Relaxed structures from a DFT study of the reaction Cl* + H* → HCl(g) (recombinative desorption) at the two atoms of one dimer (Si-Cl and Ge-H) on otherwise H-covered Si(001)-2×1

They can include metastable forms and reference structures, such as a clean host or a free molecule. Learned potentials proposed many of the starting structures, and made any amorphous part.

A slab (ClGeH47Si111), relaxed in r2SCAN+rVV10 with the first 64 atoms held:
160
Lattice="15.3748 0 0 0 15.3748 0 0 0 25" pbc="T T F"
H 1.922 0.789 6
H 5.766 0.789 6
H 9.609 0.789 6
H 13.453 0.789 6
H 1.922 3.055 6
H 5.766 3.055 6
H 9.609 3.055 6
H 13.453 3.055 6
H 1.922 4.633 6
H 5.766 4.633 6
H 9.609 4.633 6
H 13.453 4.633 6
H 1.922 6.899 6
H 5.766 6.899 6
H 9.609 6.899 6
H 13.453 6.899 6
H 1.922 8.476 6
H 5.766 8.476 6
H 9.609 8.476 6
H 13.453 8.476 6
H 1.922 10.742 6
H 5.766 10.742 6
H 9.609 10.742 6
H 13.453 10.742 6
H 1.922 12.32 6
H 5.766 12.32 6
H 9.609 12.32 6
H 13.453 12.32 6
H 1.922 14.586 6
H 5.766 14.586 6
H 9.609 14.586 6
H 13.453 14.586 6
Si 1.922 1.922 6.968
Si 5.766 1.922 6.968
Si 9.609 1.922 6.968
Si 13.453 1.922 6.968
Si 1.922 5.766 6.968
Si 5.766 5.766 6.968
Si 9.609 5.766 6.968
Si 13.453 5.766 6.968
Si 1.922 9.609 6.968
Si 5.766 9.609 6.968
Si 9.609 9.609 6.968
Si 13.453 9.609 6.968
Si 1.922 13.453 6.968
Si 5.766 13.453 6.968
Si 9.609 13.453 6.968
Si 13.453 13.453 6.968
Si 0 1.922 8.327
Si 3.844 1.922 8.327
Si 7.687 1.922 8.327
Si 11.531 1.922 8.327
Si 0 5.766 8.327
Si 3.844 5.766 8.327
Si 7.687 5.766 8.327
Si 11.531 5.766 8.327
Si 0 9.609 8.327
Si 3.844 9.609 8.327
Si 7.687 9.609 8.327
Si 11.531 9.609 8.327
Si 0 13.453 8.327
Si 3.844 13.453 8.327
Si 7.687 13.453 8.327
Si 11.531 13.453 8.327
Si 3.877 0 9.684
Si 7.654 0 9.684
Si 11.564 0 9.684
Si 15.342 0 9.684
Si 3.875 3.843 9.682
Si 7.654 3.844 9.684
Si 11.563 3.844 9.685
Si 15.342 3.843 9.683
Si 3.877 7.687 9.684
Si 7.656 7.687 9.685
Si 11.566 7.687 9.684
Si 15.342 7.687 9.685
Si 3.875 11.532 9.683
Si 7.654 11.531 9.684
Si 11.563 11.531 9.685
Si 15.342 11.532 9.683
Si 1.922 0 10.958
Si 9.608 0 10.958
Si 1.922 3.844 10.958
Si 9.608 3.844 10.959
Si 1.923 7.687 10.959
Si 9.613 7.687 10.959
Si 1.921 11.531 10.959
Si 9.608 11.531 10.959
Si 5.766 0 11.126
Si 13.454 0 11.125
Si 5.763 3.841 11.122
Si 13.454 3.842 11.125
Si 5.766 7.687 11.125
Si 13.453 7.687 11.128
Si 5.763 11.534 11.123
Si 13.454 11.533 11.125
Si 1.922 1.922 12.274
Si 9.608 1.922 12.274
Si 1.924 5.765 12.275
Si 9.616 5.767 12.276
Si 1.924 9.609 12.275
Si 9.616 9.608 12.276
Si 1.922 13.453 12.274
Si 9.608 13.453 12.274
Si 5.765 1.922 12.528
Si 13.454 1.921 12.528
Si 5.759 5.762 12.522
Si 13.458 5.762 12.528
Si 5.759 9.613 12.522
Si 13.459 9.613 12.527
Si 5.765 13.453 12.528
Si 13.454 13.454 12.527
Si 0.11 1.922 13.768
Si 3.734 1.922 13.768
Si 7.796 1.923 13.768
Si 11.422 1.917 13.766
Si 11.43 5.743 13.767
Si 0.113 5.765 13.769
Si 3.734 5.765 13.77
Si 7.79 5.752 13.758
Si 0.113 9.609 13.769
Si 3.734 9.609 13.77
Si 7.789 9.623 13.758
Si 11.43 9.632 13.767
Si 0.11 13.453 13.768
Si 3.734 13.453 13.768
Si 7.796 13.452 13.768
Si 11.422 13.458 13.766
Si 0.718 0 14.987
Si 3.127 0 14.987
Si 8.404 0 14.987
Si 10.812 0 14.987
Si 0.719 3.843 14.988
Si 3.127 3.843 14.989
Si 8.407 3.842 14.993
Si 10.815 3.832 14.991
Si 0.722 7.687 14.988
Si 3.13 7.687 14.991
Si 8.374 7.687 14.957
Ge 10.823 7.687 15.022
Si 0.719 11.531 14.988
Si 3.128 11.532 14.989
Si 8.407 11.533 14.993
Si 10.815 11.542 14.991
H 0.182 0 16.381
H 3.662 0.001 16.381
H 7.869 -0.001 16.381
H 11.349 0 16.38
H 0.182 3.843 16.381
H 3.664 3.842 16.382
H 7.866 3.846 16.384
H 11.353 3.836 16.383
H 0.184 7.687 16.38
H 3.665 7.688 16.384
H 0.182 11.531 16.382
H 3.664 11.533 16.382
H 7.865 11.529 16.383
H 11.353 11.54 16.383
H 11.335 7.687 16.469
Cl 7.574 7.686 16.881
